Relaxed point defects in Al2SnZnP4 (I-4)

Each is one defect in a periodic cell, named by the atoms that it adds and removes. Nearby atoms may have rearranged, and its site needn't be the most stable one. Unless it was free, the lattice is the bulk crystal's, which may come from another functional.

One P vacancy (Al12P23Sn6Zn6, charge -3), loosely relaxed in r2SCAN:
47
Lattice="2.7815 -8.3446 -5.5622 2.7815 8.3446 -5.5622 8.3446 -2.7815 5.5622" pbc="T T T"
Al 5.554 -2.757 -8.368
Zn 8.032 0.349 -8.297
P 4.178 1.433 -7.056
P 4.159 -4.076 -7.038
P 7.01 -1.44 -7.012
Al 2.809 -2.849 -5.556
Al 8.349 -2.783 -5.568
Al 2.835 2.763 -5.612
Sn 5.529 -0.031 -5.541
Al 2.819 -8.04 -5.356
Sn 5.309 -5.781 -5.364
P 7.039 -4.128 -4.178
P 4.109 4.147 -4.16
P 12.594 -4.075 -4.147
P 4.082 -1.479 -4.07
P 9.69 -1.438 -4.127
P 7.026 1.441 -4.112
Al 3.184 -6.227 -3.09
Al 8.319 -5.541 -2.81
Zn 5.572 -2.891 -2.783
Zn 11.13 -2.809 -2.756
Al 2.78 0.013 -2.75
Al 8.344 -0.016 -2.79
Zn 5.535 2.788 -2.797
P 4.18 -4.399 -1.561
P 9.793 -9.778 -1.489
P 9.808 1.319 -1.471
P 4.207 1.365 -1.451
P 6.903 4.259 -1.488
P 6.916 -6.872 -1.427
P 9.79 -4.277 -1.424
P 6.867 -1.335 -1.448
P 1.277 -1.193 -1.371
Sn 2.82 -2.768 -0.1
Sn 8.425 -8.299 0.011
Al 5.558 -5.54 -0.029
Sn 8.354 -2.774 -0.004
Al 5.497 0.018 -0.015
Sn 8.358 2.806 -0.006
P 9.823 -1.31 1.432
P 6.862 1.338 1.416
P 10.023 -7.073 1.527
P 6.881 -4.205 1.461
P 4.102 -1.202 1.487
Zn 8.458 -5.566 2.81
Al 5.517 -2.688 2.753
Zn 8.353 0.062 2.781

One P vacancy (Al12P23Sn6Zn6, charge +1), loosely relaxed in r2SCAN:
47
Lattice="2.7815 -8.3446 -5.5622 2.7815 8.3446 -5.5622 8.3446 -2.7815 5.5622" pbc="T T T"
Al 5.574 -2.837 -8.328
Al 5.479 2.968 -8.225
Zn 8.594 -0.205 -8.117
P 4.147 1.447 -7.066
P 4.144 -4.14 -6.979
P 6.994 -1.455 -7.022
Al 8.295 -2.841 -5.569
Sn 11.112 -0.019 -5.554
Al 2.797 2.785 -5.591
Sn 5.585 0.023 -5.55
Al 8.338 2.779 -5.54
Sn 5.564 5.556 -5.535
Sn 5.28 -5.777 -5.326
P 6.948 -4.172 -4.144
P 12.617 -4.111 -4.092
P 9.635 -1.462 -4.134
P 4.111 -1.428 -4.139
P 7.011 1.47 -4.082
P 4.12 4.095 -4.115
Al 8.349 -5.524 -2.83
Zn 5.603 -2.753 -2.83
Zn 11.114 -2.766 -2.824
Al 2.832 0.045 -2.802
Al 8.346 0.004 -2.788
Zn 5.527 2.771 -2.718
P 9.804 -9.757 -1.494
P 4.281 -4.199 -1.45
P 9.799 -4.217 -1.489
P 1.397 -1.339 -1.493
P 6.895 -1.305 -1.467
P 9.812 1.329 -1.472
P 6.909 4.251 -1.464
P 6.921 -6.845 -1.447
P 4.154 1.369 -1.381
Al 10.982 5.384 -0.211
Al 11.158 -5.537 -0.071
Sn 8.365 -2.756 -0.029
Al 5.568 0.051 -0.049
Sn 8.354 2.788 -0.023
P 9.826 -6.884 1.392
P 6.918 -4.219 1.431
P 4.276 -1.327 1.414
P 9.821 -1.319 1.428
P 6.899 1.354 1.432
Zn 8.39 0.058 2.746
Zn 8.351 -5.569 2.766
Al 5.582 -2.797 2.767

One P vacancy (Al12P23Sn6Zn6, charge -1), loosely relaxed in r2SCAN:
47
Lattice="2.7815 -8.3446 -5.5622 2.7815 8.3446 -5.5622 8.3446 -2.7815 5.5622" pbc="T T T"
Al 5.473 0.293 -10.758
Al 5.55 2.392 -8.741
Al 5.545 -2.826 -8.345
Zn 8.556 -0.205 -8.218
P 4.179 -4.14 -6.952
P 6.98 -1.439 -7.038
P 4.106 1.446 -7.044
Al 2.82 -2.794 -5.576
Al 8.378 -2.753 -5.591
Sn 5.524 0.016 -5.554
Sn 5.468 -5.698 -5.285
P 12.54 -4.155 -4.075
P 7.092 -4.043 -4.148
P 4.089 -1.439 -4.078
P 9.703 -1.411 -4.149
P 7.022 1.457 -4.131
P 4.111 4.108 -4.141
Al 8.365 -5.506 -2.842
Zn 5.576 -2.824 -2.796
Zn 11.101 -2.801 -2.767
Al 8.356 0.006 -2.812
Zn 5.554 2.782 -2.78
Al 2.784 0.036 -2.72
P 4.153 -4.39 -1.655
P 6.889 -6.84 -1.525
P 6.901 -1.32 -1.474
P 9.801 1.335 -1.469
P 6.914 4.258 -1.483
P 9.806 -9.77 -1.433
P 9.793 -4.254 -1.435
P 4.226 1.379 -1.421
P 1.275 -1.145 -1.291
Al 5.506 -5.549 -0.075
Sn 2.747 -2.845 -0.133
Sn 8.36 -8.27 -0.03
Sn 8.358 -2.764 -0.011
Al 5.564 0.025 -0.049
Al 11.128 -0.01 -0.024
Sn 8.338 2.781 -0.01
P 4.252 -1.404 1.349
P 6.89 -4.239 1.404
P 6.883 1.322 1.448
P 9.839 -6.895 1.463
P 9.807 -1.324 1.453
Al 5.609 -2.783 2.774
Zn 8.378 0.041 2.809
Zn 8.38 -5.472 2.853

One P vacancy (Al12P23Sn6Zn6, charge -2, atomic moments summing to 0.5 μB), loosely relaxed in r2SCAN:
47
Lattice="2.7815 -8.3446 -5.5622 2.7815 8.3446 -5.5622 8.3446 -2.7815 5.5622" pbc="T T T"
Al 5.546 0.327 -10.795
Al 5.537 -2.813 -8.352
Zn 8.524 -0.156 -8.184
P 4.162 -4.12 -6.968
P 6.972 -1.44 -7.02
P 4.107 1.453 -7.036
Al 2.804 -2.811 -5.561
Al 8.367 -2.763 -5.582
Al 2.79 2.78 -5.578
Sn 5.511 0.014 -5.544
Sn 5.407 -5.763 -5.326
P 7.068 -4.085 -4.181
P 12.569 -4.112 -4.093
P 4.076 -1.45 -4.07
P 9.695 -1.413 -4.147
P 7.025 1.456 -4.131
P 4.109 4.136 -4.148
Al 2.869 -6.008 -3.143
Al 8.346 -5.514 -2.844
Zn 5.568 -2.866 -2.807
Zn 11.105 -2.797 -2.764
Al 8.349 0 -2.805
Zn 5.551 2.794 -2.794
Al 2.771 0.032 -2.717
P 4.152 -4.439 -1.673
P 6.884 -6.827 -1.502
P 6.888 -1.339 -1.477
P 9.796 1.336 -1.464
P 6.917 4.265 -1.483
P 9.819 -9.779 -1.433
P 9.787 -4.263 -1.436
P 4.247 1.366 -1.448
P 1.24 -1.123 -1.309
Sn 2.783 -2.797 -0.151
Al 5.5 -5.542 -0.084
Sn 8.381 -8.271 -0.031
Sn 8.352 -2.771 -0.008
Al 5.56 0.02 -0.042
Sn 8.35 2.803 0.002
P 6.875 -4.24 1.408
P 4.259 -1.348 1.41
P 9.804 -1.318 1.449
P 6.883 1.331 1.438
P 9.873 -6.935 1.496
Zn 8.393 -5.488 2.838
Al 5.607 -2.759 2.778
Zn 8.366 0.045 2.807

One Zn vacancy (Al12P24Sn6Zn5, charge -2), relaxed in r2SCAN:
47
Lattice="2.7815 -8.3446 -5.5622 2.7815 8.3446 -5.5622 8.3446 -2.7815 5.5622" pbc="T T T"
Al 5.588 -2.816 -8.4
Zn 8.346 -0.021 -8.345
Al 5.558 2.782 -8.323
P 4.132 -4.103 -7.011
P 6.999 -1.476 -7.023
P 4.119 1.465 -6.978
Sn 5.602 -5.622 -5.605
Al 2.798 -2.778 -5.563
Al 8.393 -2.815 -5.622
Al 13.902 -2.784 -5.561
Sn 11.119 -0.011 -5.556
Sn 5.632 0.033 -5.521
Al 8.308 2.732 -5.528
Al 2.803 2.846 -5.53
Sn 5.499 5.528 -5.503
P 4.094 -7.005 -4.102
P 7.026 -4.115 -4.136
P 12.58 -4.11 -4.102
P 9.66 -1.46 -4.103
P 4.109 -1.433 -4.108
P 6.966 1.515 -4.044
P 4.157 4.046 -4.037
Al 8.347 -5.564 -2.806
Zn 5.565 -2.796 -2.782
Zn 11.14 -2.766 -2.765
Al 8.312 0.035 -2.838
Zn 11.105 2.786 -2.76
Al 2.817 0.03 -2.731
Al 8.298 5.534 -2.732
P 9.795 -9.796 -1.462
P 6.903 -6.88 -1.457
P 1.335 -1.317 -1.454
P 6.899 -1.316 -1.462
P 9.763 1.317 -1.451
P 4.293 1.389 -1.525
P 6.829 4.17 -1.529
P 4.218 -4.235 -1.427
P 9.785 -4.237 -1.447
Sn 8.332 -2.77 0.017
Al 5.505 0.023 -0.048
Sn 8.306 2.84 -0.047
P 4.247 -1.346 1.446
P 6.883 1.333 1.423
P 9.801 -6.889 1.456
P 6.866 -4.227 1.459
P 9.821 -1.33 1.453
Zn 8.353 0.013 2.768

One Al vacancy (Al11P24Sn6Zn6, charge -3), relaxed in r2SCAN:
47
Lattice="2.7815 -8.3446 -5.5622 2.7815 8.3446 -5.5622 8.3446 -2.7815 5.5622" pbc="T T T"
Al 5.491 -2.764 -8.377
P 4.135 -4.145 -6.999
P 7.024 -1.476 -7.041
P 4.132 1.467 -7.029
Al 2.789 -2.816 -5.57
Al 8.368 -2.776 -5.574
Sn 5.584 -0.011 -5.587
Al 2.79 2.781 -5.565
Sn 5.488 -5.644 -5.462
P 4.006 -7.112 -4.171
P 12.677 -4.051 -4.163
P 7.044 -4.113 -4.129
P 4.118 -1.447 -4.125
P 9.692 -1.436 -4.117
P 7.026 1.457 -4.103
P 4.106 4.133 -4.117
Zn 5.525 -8.271 -2.822
Al 2.859 -5.602 -2.839
Al 8.336 -5.575 -2.782
Zn 5.572 -2.804 -2.784
Zn 11.182 -2.845 -2.825
Al 8.371 0.005 -2.78
Zn 5.553 2.804 -2.754
Al 2.745 -0.073 -2.744
P 4.198 1.329 -1.452
P 9.847 -9.895 -1.398
P 6.899 -6.883 -1.428
P 4.221 -4.242 -1.439
P 9.791 -4.24 -1.447
P 6.906 -1.321 -1.448
P 1.271 -1.248 -1.408
P 9.793 1.345 -1.439
P 6.932 4.244 -1.447
Sn 8.42 -8.405 -0.083
Sn 2.72 -2.713 -0.083
Al 5.572 -5.544 -0.003
Sn 8.342 -2.798 0.031
Al 5.531 0.003 -0.003
Sn 8.404 2.842 0.093
P 9.804 -6.919 1.444
P 4.206 -1.334 1.43
P 6.872 1.326 1.437
P 6.861 -4.222 1.487
P 9.813 -1.335 1.465
Zn 8.422 -5.523 2.812
Al 5.577 -2.689 2.809
Zn 8.267 -0.047 2.834

One Al vacancy (Al11P24Sn6Zn6, charge -2, atomic moments summing to 0.5 μB), relaxed in r2SCAN:
47
Lattice="2.7815 -8.3446 -5.5622 2.7815 8.3446 -5.5622 8.3446 -2.7815 5.5622" pbc="T T T"
Al 5.494 -2.741 -8.38
P 4.148 -4.122 -6.992
P 7.021 -1.471 -7.036
P 4.133 1.458 -7.032
Al 2.789 -2.804 -5.564
Al 8.361 -2.779 -5.572
Sn 5.578 -0.011 -5.58
Al 2.803 2.786 -5.58
Sn 5.5 -5.628 -5.458
P 4.004 -7.104 -4.188
P 12.68 -4.032 -4.189
P 7.048 -4.114 -4.116
P 4.12 -1.453 -4.113
P 9.685 -1.453 -4.102
P 7.02 1.453 -4.1
P 4.097 4.135 -4.106
Zn 5.514 -8.277 -2.812
Al 2.864 -5.609 -2.82
Al 8.341 -5.576 -2.768
Zn 11.187 -2.854 -2.819
Zn 5.574 -2.804 -2.778
Al 2.766 -0.036 -2.761
Al 8.362 0.005 -2.776
Zn 5.55 2.797 -2.754
Al 8.333 5.579 -2.774
P 9.817 -9.824 -1.499
P 1.274 -1.274 -1.475
P 6.903 -6.905 -1.431
P 4.216 -4.229 -1.434
P 9.793 -4.24 -1.441
P 6.905 -1.324 -1.446
P 4.203 1.334 -1.438
P 9.783 1.339 -1.434
P 6.921 4.222 -1.431
Sn 8.408 -8.398 -0.014
Al 5.559 -5.56 -0.003
Sn 8.344 -2.793 0.024
Sn 2.71 -2.713 -0.045
Al 5.538 -0.005 0
Sn 8.407 2.831 0.106
P 4.207 -1.327 1.45
P 9.826 -1.326 1.447
P 9.822 -6.914 1.464
P 6.865 -4.241 1.465
P 6.868 1.317 1.452
Zn 8.374 -5.555 2.795
Zn 8.349 -0.001 2.803

One Sn vacancy (Al12P24Sn5Zn6, charge -4), relaxed in r2SCAN:
47
Lattice="2.7815 -8.3446 -5.5622 2.7815 8.3446 -5.5622 8.3446 -2.7815 5.5622" pbc="T T T"
Al 5.552 -0.006 -11.09
Al 5.679 -2.739 -8.281
Zn 8.271 -0.094 -8.27
Al 5.458 2.75 -8.264
P 4.128 -4.083 -7.015
P 6.908 -1.384 -6.915
P 4.225 1.378 -6.922
Al 8.269 -2.713 -5.657
Al 2.883 2.716 -5.656
Sn 5.557 -5.575 -5.557
Sn 5.562 5.528 -5.558
Al 2.85 -2.69 -5.505
Sn 11.092 0.001 -5.525
Al 8.266 2.699 -5.488
P 4.183 -1.339 -4.218
P 6.938 1.327 -4.232
P 4.081 -6.999 -4.079
P 7.018 -4.098 -4.118
P 12.587 -4.12 -4.066
P 9.625 -1.471 -4.116
P 4.098 4.087 -4.111
Al 2.831 -0.094 -2.864
Al 8.306 0.1 -2.875
Zn 5.669 2.715 -2.87
Al 8.33 -5.548 -2.777
Zn 5.46 -2.717 -2.843
Zn 11.136 2.766 -2.78
Al 8.339 5.546 -2.789
Zn 11.177 -2.657 -2.721
P 6.887 -6.888 -1.455
P 4.242 -4.258 -1.45
P 9.802 -4.222 -1.469
P 6.922 -1.31 -1.489
P 4.218 1.32 -1.482
P 9.781 -9.801 -1.444
P 1.329 -1.306 -1.431
P 9.81 1.295 -1.437
P 6.892 4.242 -1.437
Sn 8.364 -2.754 -0.005
Al 5.574 0 -0.044
Sn 8.385 2.797 -0.019
P 9.827 -6.876 1.414
P 6.892 -4.23 1.429
P 4.256 -1.32 1.435
P 9.84 -1.314 1.445
P 6.887 1.346 1.442
Zn 8.371 0.002 2.781

One Sn vacancy (Al12P24Sn5Zn6, charge -3, atomic moments summing to 0.5 μB), relaxed in r2SCAN:
47
Lattice="2.7815 -8.3446 -5.5622 2.7815 8.3446 -5.5622 8.3446 -2.7815 5.5622" pbc="T T T"
Al 5.558 -0.005 -11.101
Al 5.652 -2.749 -8.29
Zn 8.311 -0.064 -8.286
Al 5.551 2.772 -8.303
P 4.122 -4.082 -7.01
P 6.934 -1.38 -6.96
P 4.119 1.447 -7.036
Sn 5.573 -5.566 -5.574
Al 8.261 -2.709 -5.615
Al 2.848 2.73 -5.564
Sn 5.563 5.535 -5.553
Al 2.854 -2.701 -5.488
Sn 11.099 -0.003 -5.532
Al 8.283 2.709 -5.479
P 4.188 -1.313 -4.243
P 6.931 1.335 -4.246
P 4.114 -7.009 -4.097
P 7.009 -4.095 -4.109
P 12.592 -4.135 -4.087
P 9.63 -1.457 -4.102
P 4.119 4.089 -4.085
Zn 5.461 -2.696 -2.852
Al 2.835 -0.101 -2.852
Al 8.29 0.098 -2.869
Al 8.33 -5.551 -2.78
Zn 11.134 -2.755 -2.762
Zn 5.679 2.708 -2.845
Zn 11.138 2.769 -2.774
Al 8.337 5.548 -2.783
P 6.918 -1.311 -1.49
P 4.224 1.314 -1.483
P 9.781 -9.802 -1.442
P 6.894 -6.881 -1.447
P 4.262 -4.24 -1.442
P 9.79 -4.245 -1.447
P 1.332 -1.314 -1.43
P 9.821 1.281 -1.446
P 6.881 4.251 -1.43
Sn 8.353 -2.756 -0.003
Al 5.575 -0.001 -0.042
Sn 8.372 2.781 -0.024
P 9.821 -6.893 1.437
P 6.897 -4.231 1.442
P 4.261 -1.323 1.436
P 6.885 1.341 1.445
P 9.821 -1.333 1.473
Zn 8.36 0.006 2.792

One interstitial P atom (Al12P25Sn6Zn6, charge +1), relaxed in r2SCAN:
49
Lattice="2.7815 -8.3446 -5.5622 2.7815 8.3446 -5.5622 8.3446 -2.7815 5.5622" pbc="T T T"
Al 5.622 -2.723 -8.384
Zn 8.282 0.031 -8.365
P 4.184 1.427 -7.124
P 4.238 -4.022 -6.965
P 7.044 -1.449 -7.019
Al 2.913 2.784 -5.712
Sn 5.643 -5.57 -5.552
Al 8.335 -2.798 -5.563
Sn 5.558 -0.021 -5.586
Al 8.244 2.819 -5.551
Sn 5.457 5.585 -5.62
Sn 10.942 0.107 -5.458
P 4.102 -6.968 -4.172
P 4.09 4.109 -4.15
P 7.039 -4.112 -4.085
P 12.584 -4.084 -4.14
P 4.165 -1.545 -4.143
P 9.601 -1.463 -4.062
P 6.978 1.436 -4.109
Al 2.793 -5.541 -2.842
Zn 5.581 -2.814 -2.764
Zn 11.105 -2.796 -2.79
Al 2.874 -0.128 -2.804
Al 8.28 -0.005 -2.762
Zn 5.513 2.746 -2.81
Zn 11.051 2.802 -2.785
Al 8.161 5.5 -2.808
Al 8.255 -5.502 -2.652
P 4.173 -4.206 -1.465
P 1.26 -1.278 -1.521
P 4.204 1.288 -1.495
P 9.775 1.296 -1.459
P 9.463 -9.809 -1.36
P 6.777 -6.846 -1.437
P 9.776 -4.224 -1.427
P 6.864 -1.322 -1.421
P 6.82 4.134 -1.411
Al 11.112 -11.067 -0.05
Al 11.081 -5.574 -0.007
Sn 8.307 -2.753 0.045
Al 5.428 -0.078 -0.017
Sn 8.36 2.735 0.035
P 10.172 -1.529 1.225
P 4.082 -1.36 1.435
P 9.752 -6.869 1.458
P 6.817 -4.218 1.463
P 6.611 1.365 1.466
P 7.13 -0.619 2.216
Zn 9.264 -0.049 2.672

One interstitial P atom (Al12P25Sn6Zn6, charge +3), relaxed in r2SCAN:
49
Lattice="2.7815 -8.3446 -5.5622 2.7815 8.3446 -5.5622 8.3446 -2.7815 5.5622" pbc="T T T"
Al 5.53 -2.728 -8.322
Al 5.498 2.822 -8.268
Zn 8.321 0.023 -8.151
P 4.033 -4.026 -7.033
P 6.975 -1.451 -6.966
P 4.092 1.459 -6.989
Sn 5.532 -5.263 -5.52
Al 13.708 -2.755 -5.547
Al 8.333 -2.724 -5.505
Sn 5.549 0.031 -5.535
Sn 11.106 0.036 -5.512
Al 8.338 2.771 -5.51
Sn 5.553 5.332 -5.514
P 4.121 -6.995 -4.193
P 12.524 -4.09 -4.061
P 4.108 -1.44 -4.103
P 9.666 -1.404 -4.074
P 7.002 1.45 -4.068
P 7.033 -4.021 -4.011
P 4.014 4.066 -4.033
Al 2.756 0.025 -2.919
Al 8.352 0.031 -2.752
Zn 11.019 2.728 -2.836
Zn 5.619 2.855 -2.823
Al 8.328 -5.535 -2.736
Zn 5.536 -2.711 -2.72
Zn 11.08 -2.75 -2.747
Al 8.314 5.533 -2.692
P 9.734 -9.75 -1.454
P 4.272 -4.273 -1.463
P 6.897 -6.851 -1.404
P 9.761 -4.198 -1.428
P 6.899 -1.288 -1.437
P 9.779 1.363 -1.405
P 6.832 4.247 -1.385
P 1.391 -1.267 -1.339
P 4.11 1.31 -1.331
Al 11.08 -5.501 0.014
Sn 8.313 -2.764 0.009
P 2.733 0.04 0.028
Al 11.082 -0.013 0.003
Sn 8.321 2.802 0.041
Al 5.683 0.01 0.05
P 4.159 -1.312 1.416
P 9.813 -6.859 1.49
P 6.851 -4.179 1.486
P 9.735 -1.298 1.459
P 6.88 1.375 1.512
Zn 8.321 0.014 2.809

One interstitial P atom (Al12P25Sn6Zn6, charge -1), loosely relaxed in r2SCAN:
49
Lattice="2.7815 -8.3446 -5.5622 2.7815 8.3446 -5.5622 8.3446 -2.7815 5.5622" pbc="T T T"
Al 5.571 -2.776 -8.345
Zn 8.345 -0.012 -8.316
Al 5.522 2.763 -8.284
P 4.15 -4.119 -7.041
P 7.014 -1.479 -6.997
P 4.114 1.445 -6.899
Al 2.831 -2.79 -5.614
Al 8.291 -2.821 -5.571
Sn 5.551 -5.595 -5.547
Al 13.887 -2.757 -5.529
Sn 5.594 -0.037 -5.52
Sn 11.094 -0.02 -5.485
Al 8.298 2.76 -5.464
Sn 5.56 5.557 -5.529
P 4.089 -7.012 -4.066
P 6.987 -4.155 -4.09
P 4.116 -1.503 -4.086
P 9.613 -1.549 -4.129
P 4.08 4.12 -4.112
P 12.589 -4.013 -3.998
P 7.024 1.41 -4.015
Al 2.815 -0.047 -2.751
Zn 5.528 2.753 -2.782
Al 8.236 -5.573 -2.659
Zn 5.526 -2.865 -2.747
Zn 11.093 -2.723 -2.683
Al 8.403 -0.032 -2.736
Al 8.334 5.589 -2.744
P 10.455 1.006 -2.113
P 6.856 -1.403 -1.484
P 6.816 4.279 -1.481
P 9.776 -9.787 -1.416
P 4.204 -4.282 -1.395
P 9.759 -4.246 -1.417
P 1.355 -1.288 -1.389
P 4.243 1.307 -1.428
P 6.823 -6.906 -1.343
P 8.921 0.98 -0.558
Sn 8.334 -2.761 0.028
Al 5.615 0.002 0.005
Al 11.07 0.027 0.006
Sn 8.112 3.055 0.264
P 9.908 -6.902 1.387
P 6.867 -4.192 1.48
P 9.834 -1.391 1.516
P 4.248 -1.321 1.462
P 6.762 1.356 1.613
Zn 8.519 -5.382 2.645
Zn 8.35 -0.01 2.778

One interstitial P atom (Al12P25Sn6Zn6, charge -3), loosely relaxed in r2SCAN:
49
Lattice="2.7815 -8.3446 -5.5622 2.7815 8.3446 -5.5622 8.3446 -2.7815 5.5622" pbc="T T T"
Al 5.882 -2.756 -8.384
P 4.243 1.468 -7.06
P 4.214 -3.97 -6.976
P 7.136 -1.348 -6.964
Sn 4.969 4.951 -6.1
Al 2.951 2.92 -5.707
Sn 5.665 -5.516 -5.62
Al 8.46 -2.726 -5.565
Al 2.829 -2.746 -5.53
Sn 5.63 0.04 -5.53
P 4.227 -6.98 -4.153
P 7.133 -4.069 -4.143
P 12.788 -4.129 -4.085
P 4.15 -1.377 -4.093
P 9.785 -1.411 -4.081
P 7.096 1.508 -4.11
P 5.703 5.597 -3.869
P 3.659 3.527 -3.617
Al 2.907 -5.548 -2.838
Al 8.434 -5.515 -2.777
Zn 11.276 -2.798 -2.789
Zn 5.665 -2.725 -2.834
Al 2.846 0.129 -2.82
Al 8.415 0.051 -2.788
Zn 5.67 -8.131 -2.673
Zn 5.7 2.822 -2.748
P 4.394 -4.25 -1.605
P 1.345 -1.176 -1.606
P 6.971 -1.284 -1.468
P 9.826 1.422 -1.495
P 9.955 -9.753 -1.394
P 9.874 -4.196 -1.449
P 4.356 1.301 -1.407
P 7.021 4.284 -1.413
P 6.999 -6.732 -1.348
Sn 8.453 -8.291 0
Al 5.567 -5.441 -0.007
Sn 8.419 -2.722 0.032
Al 0.148 0.001 -0.012
Al 5.631 -0.016 0.032
Sn 8.44 2.826 0.075
P 6.836 -4.101 1.413
P 9.938 -1.196 1.353
P 9.845 -6.837 1.5
P 6.968 1.339 1.487
P 4.403 -1.096 1.676
Zn 8.304 -5.41 2.704
Al 5.637 -2.656 2.835
Zn 8.5 0.064 2.812

One interstitial P atom (Al12P25Sn6Zn6, charge +2, atomic moments summing to 0.5 μB), loosely relaxed in r2SCAN:
49
Lattice="2.7815 -8.3446 -5.5622 2.7815 8.3446 -5.5622 8.3446 -2.7815 5.5622" pbc="T T T"
Al 5.627 -2.704 -8.377
Zn 8.287 0.027 -8.365
P 4.155 1.42 -7.087
P 7.047 -1.438 -7.012
P 4.246 -3.976 -6.918
Al 2.884 2.791 -5.68
Al 8.331 -2.787 -5.556
Sn 5.563 -0.013 -5.577
Al 8.248 2.8 -5.557
Sn 5.481 5.56 -5.615
Sn 5.626 -5.558 -5.51
Sn 10.969 0.11 -5.485
P 4.079 -6.979 -4.16
P 7.045 -4.106 -4.072
P 12.572 -4.085 -4.138
P 4.146 -1.503 -4.128
P 9.628 -1.461 -4.086
P 6.977 1.439 -4.104
P 4.082 4.115 -4.132
Al 2.771 -5.551 -2.819
Zn 5.565 -2.805 -2.765
Zn 11.104 -2.787 -2.791
Al 2.848 -0.107 -2.772
Al 8.297 -0.006 -2.787
Zn 5.516 2.754 -2.812
Zn 11.061 2.791 -2.788
Al 8.158 5.46 -2.817
Al 8.264 -5.516 -2.657
P 4.183 -4.221 -1.47
P 1.271 -1.308 -1.506
P 4.182 1.325 -1.482
P 9.779 1.288 -1.468
P 9.519 -9.802 -1.418
P 6.786 -6.855 -1.448
P 9.784 -4.231 -1.442
P 6.867 -1.315 -1.445
P 6.817 4.141 -1.401
Al 5.421 -0.066 -0.058
Al 11.066 -5.545 0.024
Sn 8.273 -2.801 -0.009
Sn 8.384 2.745 -0.003
P 10.064 -1.524 1.25
P 4.11 -1.356 1.438
P 9.754 -6.876 1.461
P 6.821 -4.239 1.457
P 6.663 1.356 1.451
P 7.134 -0.689 2.115
Zn 9.276 0.009 2.739
Al 8.349 -2.758 5.515

One interstitial P atom (Al12P25Sn6Zn6, charge -2, atomic moments summing to 0.4 μB), loosely relaxed in r2SCAN:
49
Lattice="2.7815 -8.3446 -5.5622 2.7815 8.3446 -5.5622 8.3446 -2.7815 5.5622" pbc="T T T"
Al 5.728 -2.791 -8.369
P 7.166 -1.409 -7.074
P 4.195 -4.047 -7.008
P 4.202 1.459 -7.017
Sn 5.24 5.171 -5.911
Sn 5.64 -5.532 -5.585
Al 2.822 -2.776 -5.551
Al 8.459 -2.755 -5.596
Sn 5.648 -0.025 -5.559
P 7.116 -4.076 -4.155
P 4.21 -6.984 -4.118
P 12.735 -4.097 -4.058
P 4.131 -1.421 -4.104
P 9.749 -1.413 -4.105
P 7.056 1.483 -4.096
P 3.944 3.878 -4.082
P 6.073 5.936 -3.78
Al 2.858 -5.562 -2.811
Al 8.413 -5.519 -2.784
Zn 5.632 -2.76 -2.843
Zn 11.22 -2.76 -2.792
Al 2.803 0.024 -2.8
Al 8.41 0.038 -2.804
Zn 5.635 2.843 -2.78
Zn 5.672 -8.064 -2.65
P 4.391 -4.304 -1.576
P 9.868 -4.205 -1.457
P 6.953 -1.304 -1.501
P 1.297 -1.245 -1.537
P 9.842 1.348 -1.455
P 4.284 1.352 -1.488
P 9.957 -9.822 -1.367
P 7.038 4.255 -1.427
P 6.988 -6.684 -1.307
Al 11.08 -0.103 -0.055
Al 5.7 0.108 -0.074
Sn 8.436 -8.322 -0.029
Sn 8.339 -2.801 -0.018
Al 0.135 -0.004 0.042
Al 5.561 -5.466 0.056
Sn 8.461 2.832 0.069
P 9.78 -1.37 1.421
P 9.846 -6.868 1.482
P 6.848 -4.137 1.466
P 6.995 1.38 1.473
P 4.699 -0.769 1.782
Zn 8.326 -5.503 2.726
Al 5.617 -2.652 2.809
Zn 8.415 0.008 2.819

One interstitial Al atom (Al13P24Sn6Zn6, charge +3), relaxed in r2SCAN:
49
Lattice="2.7815 -8.3446 -5.5622 2.7815 8.3446 -5.5622 8.3446 -2.7815 5.5622" pbc="T T T"
Zn 8.338 0.004 -8.303
Al 5.562 2.781 -8.322
Al 5.536 -2.793 -8.218
P 4.084 -4.136 -6.991
P 6.996 -1.438 -7.003
P 4.118 1.428 -7.026
Al 8.299 -2.775 -5.557
Al 8.355 2.748 -5.552
Al 2.797 -8.207 -5.535
Sn 5.554 -5.554 -5.53
Sn 5.538 -0.022 -5.54
P 12.584 -4.191 -4.194
P 4.049 4.167 -4.193
P 4.127 -6.998 -4.056
P 7.023 -4.119 -4.102
P 4.095 -1.482 -4.096
P 9.668 -1.453 -4.13
P 6.998 1.446 -4.111
Al 8.301 -5.574 -2.757
Zn 5.588 -2.781 -2.791
Al 8.293 -0.053 -2.839
Al 2.802 -0.003 -2.83
Zn 11.022 -2.735 -2.704
Zn 5.57 2.686 -2.726
P 4.286 -4.271 -1.471
P 6.818 4.277 -1.504
P 9.793 -9.792 -1.443
P 6.888 -6.907 -1.426
P 9.787 -4.281 -1.45
P 1.355 -1.357 -1.363
P 6.896 -1.328 -1.443
P 4.176 1.304 -1.435
P 9.741 1.333 -1.389
Al 11.105 2.773 -0.069
Sn 8.345 -8.34 0.005
Al 11.113 -5.579 0.014
Sn 3.013 -2.788 0.029
Sn 8.336 -2.81 -0.019
Al 11.079 -0.162 0.001
Al 5.551 -0.013 -0.011
Sn 8.083 2.765 0.005
P 9.807 -6.921 1.471
P 6.867 -4.225 1.452
P 9.752 -1.377 1.485
P 4.275 -1.293 1.523
P 6.825 1.283 1.509
Zn 8.338 -5.568 2.658
Al 5.588 -2.782 2.803
Zn 8.341 -0.005 2.794
